Relaxed structures: Fm-3m ZrN(100) on F-43m ZnS(110)

6 cells of ZrN(100) on 3 of ZnS(110), with [011] along [1-1-2]; the film is strained by +1.6% and −4.3% in the plane and +0.6% along its normal. The learned potential PET-MAD placed the film on the substrate, for up to three pairs of terminations. DFT then relaxed up to 6 Å on each side of the interface, with the rest of the substrate held and the rest of the film rigid, and the same atoms of each slab alone.

The strained slab of Fm-3m ZrN(100) alone (36 N and 36 Zr atoms), relaxed in r2SCAN+rVV10:
72
Lattice="3.7975 5.3705 0 -7.595 5.3705 0 0 0 25.6" pbc="T T F"
N 0.491 1.96 6.989
N -2.041 3.751 6.989
N 2.389 4.646 6.989
N -4.573 5.541 6.989
N -0.142 6.436 6.989
N -2.674 8.226 6.989
Zr -1.724 1.513 7.158
Zr -4.256 3.303 7.158
Zr 0.174 4.198 7.158
Zr -6.788 5.093 7.158
Zr -2.358 5.988 7.158
Zr -4.889 7.778 7.158
N -1.725 1.513 9.338
N -4.256 3.304 9.338
N 0.174 4.199 9.338
N -6.788 5.094 9.338
N -2.358 5.989 9.338
N -4.889 7.779 9.338
Zr 0.491 1.961 9.366
Zr -2.041 3.751 9.366
Zr 2.389 4.646 9.367
Zr -4.573 5.541 9.366
Zr -0.143 6.436 9.366
Zr -2.674 8.226 9.366
Zr -1.724 1.513 11.649
N 0.491 1.961 11.649
Zr -4.256 3.304 11.649
N -2.041 3.751 11.649
Zr 0.174 4.199 11.649
N 2.389 4.646 11.649
Zr -6.788 5.094 11.649
N -4.572 5.541 11.649
Zr -2.357 5.989 11.649
N -0.142 6.436 11.649
Zr -4.889 7.779 11.649
N -2.674 8.226 11.649
N -1.724 1.513 13.952
Zr 0.491 1.961 13.952
N -4.256 3.304 13.952
Zr -2.041 3.751 13.952
N 0.174 4.199 13.952
Zr 2.389 4.646 13.952
N -6.788 5.094 13.952
Zr -4.572 5.541 13.952
N -2.357 5.989 13.952
Zr -0.142 6.436 13.952
N -4.889 7.779 13.952
Zr -2.674 8.226 13.952
Zr -1.726 1.512 16.237
Zr -4.257 3.302 16.237
Zr 0.173 4.197 16.237
Zr -6.789 5.093 16.237
Zr -2.359 5.988 16.237
Zr -4.89 7.778 16.237
N 0.491 1.959 16.27
N -2.04 3.75 16.27
N 2.39 4.645 16.27
N -4.572 5.54 16.27
N -0.142 6.435 16.27
N -2.673 8.225 16.27
Zr 0.491 1.96 18.434
Zr -2.041 3.75 18.434
Zr 2.389 4.645 18.434
Zr -4.573 5.54 18.434
Zr -0.142 6.435 18.434
Zr -2.674 8.226 18.434
N -1.724 1.513 18.64
N -4.255 3.303 18.64
N 0.175 4.198 18.64
N -6.787 5.093 18.64
N -2.357 5.988 18.64
N -4.888 7.778 18.64
